Relaxed structures from a DFT study of CH3CHNCH3 adsorbed on Ni/Si-terminated NiSi(111)

They can include metastable forms and reference structures, such as a clean host or a free molecule. Learned potentials proposed many of the starting structures, and made any amorphous part.

A slab (C3H7NNi42Si48), relaxed in rev-vdW-DF2 with the first 51 atoms held:
101
Lattice="12.2077 0 0 -3.6401 9.4845 0 0 0 25" pbc="T T F"
Si 10.925 0.632 6
Si 5.643 3.794 6
Si 0.36 6.955 6
Ni 10.224 2.833 6.214
Ni 4.942 5.995 6.214
Ni -0.341 9.156 6.214
Si 5.426 0.475 6.349
Si 0.144 3.637 6.349
Si 7.069 6.798 6.349
Si 1.746 1.488 6.425
Si 8.671 4.65 6.425
Si 3.389 7.811 6.425
Ni 3.874 2.291 6.56
Ni -1.409 5.453 6.56
Ni 5.516 8.614 6.56
Si 8.455 1.331 6.774
Si 3.172 4.492 6.774
Si -2.11 7.654 6.774
Ni 6.365 2.25 7.511
Ni 1.083 5.412 7.511
Ni 8.008 8.573 7.511
Ni -0.119 1.743 7.78
Ni 6.806 4.905 7.78
Ni 1.523 8.066 7.78
Si 9.998 2.662 8.517
Si 4.716 5.824 8.517
Si -0.567 8.985 8.517
Ni 2.372 1.702 8.731
Ni 9.297 4.863 8.731
Ni 4.015 8.025 8.731
Si 6.102 0.357 8.942
Si 4.499 2.505 8.866
Si 0.82 3.518 8.942
Si -0.783 5.667 8.866
Si 7.745 6.68 8.942
Si 6.142 8.828 8.866
Ni 8.229 1.16 9.077
Ni 2.947 4.321 9.077
Ni -2.336 7.483 9.077
Si 0.603 0.2 9.291
Si 7.528 3.361 9.291
Si 2.246 6.522 9.291
Ni 10.721 1.119 10.028
Ni 5.438 4.28 10.028
Ni 0.156 7.441 10.028
Ni 4.236 0.612 10.296
Ni -1.046 3.773 10.296
Ni 5.879 6.934 10.296
Si 2.147 1.531 11.033
Si 9.072 4.692 11.033
Si 3.789 7.854 11.033
Ni 6.715 0.553 11.217
Ni 1.448 3.744 11.245
Ni 8.365 6.864 11.227
Si 8.839 1.311 11.4
Si 3.586 4.51 11.42
Si -1.71 7.66 11.415
Si 5.173 2.363 11.494
Si -0.112 5.54 11.485
Si 6.806 8.676 11.52
Ni 0.382 0.004 11.591
Ni 7.31 3.157 11.562
Ni 2.017 6.329 11.598
Si -0.261 2.229 11.709
Si 6.582 5.386 11.79
Si 1.336 8.551 11.793
Ni 9.759 3.093 12.497
Ni -0.777 9.443 12.534
Ni 4.473 6.307 12.559
Ni 3.304 2.616 12.863
Ni -2.01 5.751 12.85
Ni 4.941 8.984 12.939
Si 6.556 0.304 13.626
Si 8.171 6.585 13.615
Ni 5.774 2.542 13.72
Si 1.258 3.418 13.658
Ni -0.357 1.747 13.839
Ni 0.392 5.608 13.752
Ni 7.376 8.812 13.769
Si 7.895 3.389 13.93
Si 9.654 1.253 13.993
Ni 6.383 5.063 13.993
Si 2.54 6.322 13.961
Si -1.037 7.514 14.017
Ni 1.153 8.163 13.977
Si -2.67 9.38 13.961
Si 4.201 4.399 14.052
Si 4.226 0.907 14.225
Si -1.184 3.969 14.204
Si 5.806 7.246 14.277
N 8.916 2.525 15.341
C 10.052 3.429 15.821
H 7.438 1.208 16.088
H 8.839 5.216 16.168
H 10.73 2.783 16.407
C 8.174 1.926 16.476
C 9.575 4.588 16.692
H -1.769 5.223 16.941
H 7.636 2.699 17.042
H 8.881 1.402 17.138
H 9.129 4.247 17.639

A slab (C3H7NNi42Si48), relaxed in rev-vdW-DF2 with the first 51 atoms held:
101
Lattice="12.2077 0 0 -3.6401 9.4845 0 0 0 25" pbc="T T F"
Si 10.925 0.632 6
Si 5.643 3.794 6
Si 0.36 6.955 6
Ni 10.224 2.833 6.214
Ni 4.942 5.995 6.214
Ni -0.341 9.156 6.214
Si 5.426 0.475 6.349
Si 0.144 3.637 6.349
Si 7.069 6.798 6.349
Si 1.746 1.488 6.425
Si 8.671 4.65 6.425
Si 3.389 7.811 6.425
Ni 3.874 2.291 6.56
Ni -1.409 5.453 6.56
Ni 5.516 8.614 6.56
Si 8.455 1.331 6.774
Si 3.172 4.492 6.774
Si -2.11 7.654 6.774
Ni 6.365 2.25 7.511
Ni 1.083 5.412 7.511
Ni 8.008 8.573 7.511
Ni -0.119 1.743 7.78
Ni 6.806 4.905 7.78
Ni 1.523 8.066 7.78
Si 9.998 2.662 8.517
Si 4.716 5.824 8.517
Si -0.567 8.985 8.517
Ni 2.372 1.702 8.731
Ni 9.297 4.863 8.731
Ni 4.015 8.025 8.731
Si 6.102 0.357 8.942
Si 4.499 2.505 8.866
Si 0.82 3.518 8.942
Si -0.783 5.667 8.866
Si 7.745 6.68 8.942
Si 6.142 8.828 8.866
Ni 8.229 1.16 9.077
Ni 2.947 4.321 9.077
Ni -2.336 7.483 9.077
Si 0.603 0.2 9.291
Si 7.528 3.361 9.291
Si 2.246 6.522 9.291
Ni 10.721 1.119 10.028
Ni 5.438 4.28 10.028
Ni 0.156 7.441 10.028
Ni 4.236 0.612 10.296
Ni -1.046 3.773 10.296
Ni 5.879 6.934 10.296
Si 2.147 1.531 11.033
Si 9.072 4.692 11.033
Si 3.789 7.854 11.033
Ni 6.714 0.552 11.217
Ni 1.448 3.744 11.246
Ni 8.363 6.864 11.233
Si 8.839 1.307 11.401
Si 3.586 4.511 11.421
Si -1.711 7.661 11.413
Si 5.171 2.363 11.491
Si -0.111 5.54 11.482
Si 6.804 8.676 11.518
Ni 0.381 0.005 11.591
Ni 7.31 3.155 11.56
Ni 2.017 6.328 11.596
Si -0.26 2.229 11.71
Si 6.581 5.385 11.794
Si 1.336 8.55 11.792
Ni 9.76 3.09 12.493
Ni -0.777 9.442 12.534
Ni 4.474 6.308 12.561
Ni -2.008 5.751 12.841
Ni 3.303 2.616 12.864
Ni 4.942 8.984 12.943
Si 6.555 0.298 13.626
Si 8.177 6.575 13.631
Ni 5.773 2.539 13.713
Si 1.253 3.415 13.659
Ni 0.389 5.606 13.75
Ni -0.364 1.75 13.841
Ni 7.38 8.808 13.763
Si 7.895 3.389 13.915
Si 9.653 1.25 14.005
Ni 6.386 5.062 14.001
Si 2.537 6.319 13.96
Si -1.04 7.512 14.015
Ni 1.151 8.161 13.977
Si -2.669 9.388 13.959
Si 4.203 4.398 14.053
Si 4.226 0.906 14.224
Si -1.194 3.972 14.202
Si 5.811 7.247 14.274
N 8.904 2.532 15.338
C 9.991 3.502 15.804
H 7.254 1.435 16.074
H 9.456 4.413 16.134
C 8.114 1.992 16.469
H 11.302 1.994 16.681
C 10.844 2.959 16.946
H 8.732 1.317 17.078
H 7.739 2.819 17.093
H -0.545 3.667 17.147
H 10.273 2.838 17.879

A slab (C3H7NNi42Si48), relaxed in rev-vdW-DF2 with the first 51 atoms held:
101
Lattice="12.2077 0 0 -3.6401 9.4845 0 0 0 25" pbc="T T F"
Si 10.925 0.632 6
Si 5.643 3.794 6
Si 0.36 6.955 6
Ni 10.224 2.833 6.214
Ni 4.942 5.995 6.214
Ni -0.341 9.156 6.214
Si 5.426 0.475 6.349
Si 0.144 3.637 6.349
Si 7.069 6.798 6.349
Si 1.746 1.488 6.425
Si 8.671 4.65 6.425
Si 3.389 7.811 6.425
Ni 3.874 2.291 6.56
Ni -1.409 5.453 6.56
Ni 5.516 8.614 6.56
Si 8.455 1.331 6.774
Si 3.172 4.492 6.774
Si -2.11 7.654 6.774
Ni 6.365 2.25 7.511
Ni 1.083 5.412 7.511
Ni 8.008 8.573 7.511
Ni -0.119 1.743 7.78
Ni 6.806 4.905 7.78
Ni 1.523 8.066 7.78
Si 9.998 2.662 8.517
Si 4.716 5.824 8.517
Si -0.567 8.985 8.517
Ni 2.372 1.702 8.731
Ni 9.297 4.863 8.731
Ni 4.015 8.025 8.731
Si 6.102 0.357 8.942
Si 4.499 2.505 8.866
Si 0.82 3.518 8.942
Si -0.783 5.667 8.866
Si 7.745 6.68 8.942
Si 6.142 8.828 8.866
Ni 8.229 1.16 9.077
Ni 2.947 4.321 9.077
Ni -2.336 7.483 9.077
Si 0.603 0.2 9.291
Si 7.528 3.361 9.291
Si 2.246 6.522 9.291
Ni 10.721 1.119 10.028
Ni 5.438 4.28 10.028
Ni 0.156 7.441 10.028
Ni 4.236 0.612 10.296
Ni -1.046 3.773 10.296
Ni 5.879 6.934 10.296
Si 2.147 1.531 11.033
Si 9.072 4.692 11.033
Si 3.789 7.854 11.033
Ni 6.742 0.559 11.207
Ni 1.438 3.732 11.239
Ni 8.346 6.886 11.275
Si 8.876 1.365 11.413
Si 3.569 4.515 11.39
Si -1.711 7.647 11.419
Si 5.189 2.365 11.465
Si -0.089 5.532 11.526
Si 6.813 8.705 11.463
Ni 0.381 0.008 11.585
Ni 7.321 3.157 11.56
Ni 2.047 6.356 11.599
Si -0.312 2.232 11.795
Si 6.608 5.374 11.782
Si 1.326 8.561 11.772
Ni -0.812 9.444 12.529
Ni 9.779 3.154 12.569
Ni 4.457 6.29 12.592
Ni 3.296 2.558 12.804
Ni 4.916 8.959 12.813
Ni -1.981 5.771 12.885
Si 6.545 0.296 13.594
Si 1.332 3.469 13.645
Ni 5.728 2.508 13.697
Si 8.154 6.587 13.678
Ni 7.352 8.823 13.699
Ni 0.555 5.713 13.77
Si 0.929 0.022 13.939
Si 7.853 3.198 13.933
Si 4.201 4.326 13.905
Ni 1.119 8.205 13.933
Si 9.52 1.232 14.015
Ni -0.475 1.869 13.988
Ni 6.409 5.01 13.959
Si -1.058 7.555 14.049
Si 4.186 0.898 14.229
Si -1.01 4.094 14.232
Si 2.722 6.516 14.17
Si 5.732 7.293 14.225
N 5.02 7.141 15.802
C 3.575 6.944 15.911
H 3.11 7.916 16.186
H 3.653 4.929 16.741
H 6.768 7.776 16.779
H 2.091 5.761 16.97
C 3.182 5.901 16.961
C 5.711 7.576 17.011
H 5.265 8.508 17.408
H 5.67 6.808 17.8
H 3.487 6.211 17.973

A slab (C3H7NNi42Si48), relaxed in rev-vdW-DF2 with the first 51 atoms held:
101
Lattice="12.2077 0 0 -3.6401 9.4845 0 0 0 25" pbc="T T F"
Si 10.925 0.632 6
Si 5.643 3.794 6
Si 0.36 6.955 6
Ni 10.224 2.833 6.214
Ni 4.942 5.995 6.214
Ni -0.341 9.156 6.214
Si 5.426 0.475 6.349
Si 0.144 3.637 6.349
Si 7.069 6.798 6.349
Si 1.746 1.488 6.425
Si 8.671 4.65 6.425
Si 3.389 7.811 6.425
Ni 3.874 2.291 6.56
Ni -1.409 5.453 6.56
Ni 5.516 8.614 6.56
Si 8.455 1.331 6.774
Si 3.172 4.492 6.774
Si -2.11 7.654 6.774
Ni 6.365 2.25 7.511
Ni 1.083 5.412 7.511
Ni 8.008 8.573 7.511
Ni -0.119 1.743 7.78
Ni 6.806 4.905 7.78
Ni 1.523 8.066 7.78
Si 9.998 2.662 8.517
Si 4.716 5.824 8.517
Si -0.567 8.985 8.517
Ni 2.372 1.702 8.731
Ni 9.297 4.863 8.731
Ni 4.015 8.025 8.731
Si 6.102 0.357 8.942
Si 4.499 2.505 8.866
Si 0.82 3.518 8.942
Si -0.783 5.667 8.866
Si 7.745 6.68 8.942
Si 6.142 8.828 8.866
Ni 8.229 1.16 9.077
Ni 2.947 4.321 9.077
Ni -2.336 7.483 9.077
Si 0.603 0.2 9.291
Si 7.528 3.361 9.291
Si 2.246 6.522 9.291
Ni 10.721 1.119 10.028
Ni 5.438 4.28 10.028
Ni 0.156 7.441 10.028
Ni 4.236 0.612 10.296
Ni -1.046 3.773 10.296
Ni 5.879 6.934 10.296
Si 2.147 1.531 11.033
Si 9.072 4.692 11.033
Si 3.789 7.854 11.033
Ni 1.445 3.713 11.245
Ni 6.702 0.559 11.265
Ni 8.35 6.888 11.255
Si 8.848 1.331 11.408
Si 3.564 4.512 11.379
Si -1.707 7.661 11.423
Si 5.133 2.379 11.453
Si -0.126 5.525 11.498
Ni 2.008 6.323 11.55
Si 6.813 8.703 11.468
Ni 0.378 0.004 11.587
Ni 7.304 3.157 11.557
Si -0.307 2.222 11.792
Si 6.627 5.371 11.785
Si 1.302 8.541 11.801
Ni 9.793 3.115 12.498
Ni -0.811 9.466 12.55
Ni 4.468 6.271 12.561
Ni 4.925 8.924 12.839
Ni 3.311 2.69 12.948
Ni -2.015 5.768 12.866
Ni 5.786 2.432 13.607
Si 6.549 0.192 13.655
Si 1.255 3.445 13.653
Ni 0.418 5.67 13.73
Si 8.166 6.604 13.654
Ni 7.339 8.815 13.721
Si 7.923 3.102 13.909
Si 2.525 6.449 13.855
Si 9.526 1.214 14.022
Ni -0.485 1.835 13.983
Ni 6.531 4.923 13.97
Si -1.102 7.551 14.043
Ni 1.082 8.198 14.002
Si -2.729 9.483 13.951
Si 4.255 4.487 14.052
Si 4.209 0.923 14.211
Si -1.107 4.036 14.241
Si 5.763 7.226 14.204
N 5.158 5.003 15.566
C 5.221 6.466 15.911
H 4.215 6.823 16.22
H 5.051 3.055 16.355
C 5.186 4.086 16.713
H 7.234 6.411 16.758
C 6.228 6.781 17.014
H 6.296 7.872 17.136
H 6.147 4.138 17.244
H 4.37 4.329 17.418
H 5.935 6.354 17.985
